Relaxed structures: Pnma HfSi(001) on Fd-3m C(110)

2 cells of HfSi(001) on 6 of C(110), with [100] along [001]; the film is strained by +3.9% and +0.4% in the plane and −0.8% along its normal. The learned potential PET-MAD placed the film on the substrate, for up to three pairs of terminations. DFT then relaxed up to 6 Å on each side of the interface, with the rest of the substrate held and the rest of the film rigid, and the same atoms of each slab alone.

The interface (132 C, 12 H, 20 Hf and 20 Si atoms), relaxed in r2SCAN+rVV10:
184
Lattice="0 7.1176 0 -7.5494 0 0 0 0 40.32" pbc="T T F"
H -5.034 1.197 6.874
H -2.518 1.197 6.874
H -0.001 1.197 6.874
H -6.292 3.25 6.874
H -3.775 3.25 6.874
H -1.259 3.25 6.874
H -5.034 4.755 6.874
H -2.518 4.755 6.874
H -0.001 4.755 6.874
H -6.292 6.809 6.874
H -3.775 6.809 6.874
H -1.259 6.809 6.874
C -5.033 1.797 7.785
C -2.517 1.797 7.785
C 0 1.797 7.785
C -6.291 2.65 7.785
C -3.775 2.65 7.785
C -1.258 2.65 7.785
C -5.033 5.356 7.785
C -2.517 5.356 7.785
C 0 5.356 7.785
C -6.291 6.209 7.785
C -3.775 6.209 7.785
C -1.258 6.209 7.785
C -6.292 0.003 9.014
C -3.775 0.003 9.014
C -1.259 0.003 9.014
C -5.033 0.886 9.014
C -2.517 0.886 9.014
C 0 0.886 9.014
C -6.292 3.561 9.014
C -3.775 3.561 9.014
C -1.259 3.561 9.014
C -5.033 4.444 9.014
C -2.517 4.444 9.014
C 0 4.444 9.014
C -5.033 1.778 10.27
C -2.516 1.778 10.27
C 0 1.778 10.27
C -6.292 2.669 10.27
C -3.775 2.669 10.27
C -1.259 2.669 10.27
C -5.033 5.337 10.27
C -2.516 5.337 10.27
C 0 5.337 10.27
C -6.292 6.228 10.27
C -3.775 6.228 10.27
C -1.259 6.228 10.27
C -6.291 0 11.524
C -3.775 0 11.524
C -1.258 0 11.524
C -5.033 0.89 11.524
C -2.517 0.89 11.524
C 0 0.89 11.524
C -6.291 3.559 11.524
C -3.775 3.559 11.524
C -1.258 3.559 11.524
C -5.033 4.449 11.524
C -2.517 4.449 11.524
C 0 4.449 11.524
C -5.033 1.779 12.782
C -2.517 1.779 12.782
C 0 1.779 12.782
C -6.291 2.669 12.782
C -3.775 2.669 12.782
C -1.258 2.669 12.782
C -5.033 5.338 12.782
C -2.517 5.338 12.782
C 0 5.338 12.782
C -6.291 6.228 12.782
C -3.775 6.228 12.782
C -1.258 6.228 12.782
C -6.291 0 14.041
C -3.775 0 14.041
C -1.258 0 14.041
C -5.033 0.89 14.041
C -2.517 0.89 14.041
C 0 0.89 14.041
C -6.291 3.559 14.041
C -3.775 3.559 14.041
C -1.258 3.559 14.041
C -5.033 4.449 14.041
C -2.517 4.449 14.041
C 0 4.449 14.041
C -5.033 1.779 15.299
C -2.517 1.779 15.299
C 0 1.779 15.299
C -6.291 2.669 15.299
C -3.775 2.669 15.299
C -1.258 2.669 15.299
C -5.033 5.338 15.299
C -2.517 5.338 15.299
C 0 5.338 15.299
C -6.291 6.228 15.299
C -3.775 6.228 15.299
C -1.258 6.228 15.299
C -6.291 0 16.557
C -3.775 0 16.557
C -1.258 0 16.557
C -5.033 0.89 16.557
C -2.517 0.89 16.557
C 0 0.89 16.557
C -6.291 3.559 16.557
C -3.775 3.559 16.557
C -1.258 3.559 16.557
C -5.033 4.449 16.557
C -2.517 4.449 16.557
C 0 4.449 16.557
C -7.548 1.784 17.808
C -5.03 1.784 17.801
C -2.513 1.781 17.807
C -6.29 2.675 17.805
C -3.769 2.674 17.805
C -1.258 2.683 17.817
C -7.547 5.341 17.828
C -5.028 5.343 17.808
C -2.52 5.336 17.831
C -6.29 6.218 17.824
C -3.77 6.222 17.826
C -1.26 6.214 17.821
C -5.028 0.873 19.045
C -6.278 0.006 19.078
C -3.776 0.008 19.08
C -2.504 0.86 19.066
C -0.003 0.858 19.065
C -6.296 3.565 19.074
C -3.767 3.564 19.072
C -1.254 3.61 19.092
C -5.031 4.429 19.093
C -7.539 4.463 19.119
C -2.521 4.459 19.122
C -1.255 7.096 19.071
C -2.466 1.788 20.24
C -0.043 1.788 20.238
C -6.285 2.61 20.228
C -3.774 2.611 20.228
C -5.028 5.431 20.197
C -5.029 1.767 20.272
C -1.255 2.695 20.258
C -7.526 5.388 20.406
C -2.536 5.385 20.408
C -6.264 6.189 20.385
C -3.793 6.192 20.386
C -1.257 6.224 20.393
Si -1.259 0.733 21.711
Si -5.031 0.659 21.819
Hf -7.204 2.904 22.108
Hf -2.857 2.911 22.107
Hf -6.907 6.224 22.918
Hf -3.156 6.222 22.92
Si -5.032 4.284 23.159
Si -1.255 4.473 23.401
Hf -1.257 1.599 24.368
Hf -5.031 1.698 24.363
Si -6.909 3.728 24.684
Si -3.153 3.728 24.684
Si -6.91 0.113 25.606
Si -3.153 0.113 25.606
Hf -5.031 5.266 25.817
Hf -1.256 5.284 25.91
Hf -6.919 2.732 27.109
Hf -3.144 2.732 27.109
Si -5.032 0.74 27.192
Si -1.257 0.74 27.192
Si -5.032 4.299 28.324
Si -1.257 4.299 28.324
Hf -6.919 6.291 28.406
Hf -3.144 6.291 28.406
Hf -5.031 1.728 29.718
Hf -1.257 1.728 29.718
Si -6.919 3.715 29.759
Si -3.145 3.715 29.759
Si -6.919 0.178 30.933
Si -3.145 0.178 30.933
Hf -5.033 5.309 30.947
Hf -1.258 5.309 30.947
Hf -6.921 2.783 32.283
Hf -3.146 2.783 32.283
Si -5.032 0.76 32.493
Si -1.257 0.76 32.493
Hf -6.922 6.082 33.396
Hf -3.147 6.082 33.396
Si -5.032 4.255 33.493
Si -1.258 4.255 33.493

The strained slab of Pnma HfSi(001) alone (20 Hf and 20 Si atoms), relaxed in r2SCAN+rVV10:
40
Lattice="0 7.1176 0 -7.5494 0 0 0 0 25.6" pbc="T T F"
Si -5.033 0.422 7.034
Si -1.258 0.422 7.034
Hf -6.92 2.236 7.164
Hf -3.145 2.236 7.164
Si -5.033 4.034 8.033
Si -1.258 4.034 8.033
Hf -6.92 6.088 8.285
Hf -3.145 6.088 8.285
Hf -5.032 1.526 9.598
Hf -1.258 1.526 9.598
Si -6.92 3.485 9.64
Si -3.145 3.485 9.64
Hf -5.032 5.035 10.81
Hf -1.258 5.035 10.81
Si -6.92 7.015 10.778
Si -3.145 7.015 10.778
Si -5.032 0.515 12.235
Si -1.258 0.515 12.235
Hf -6.92 2.508 12.152
Hf -3.145 2.508 12.152
Si -5.032 4.074 13.367
Si -1.258 4.074 13.367
Hf -6.919 6.067 13.449
Hf -3.145 6.067 13.449
Hf -5.032 1.504 14.761
Hf -1.257 1.504 14.761
Si -6.92 3.491 14.802
Si -3.145 3.491 14.802
Hf -5.033 5.085 15.99
Hf -1.259 5.085 15.99
Si -6.92 7.072 15.976
Si -3.145 7.072 15.976
Hf -6.921 2.558 17.326
Hf -3.147 2.558 17.326
Si -5.032 0.536 17.537
Si -1.258 0.536 17.537
Hf -6.923 5.857 18.439
Hf -3.148 5.857 18.439
Si -5.033 4.031 18.536
Si -1.258 4.031 18.536
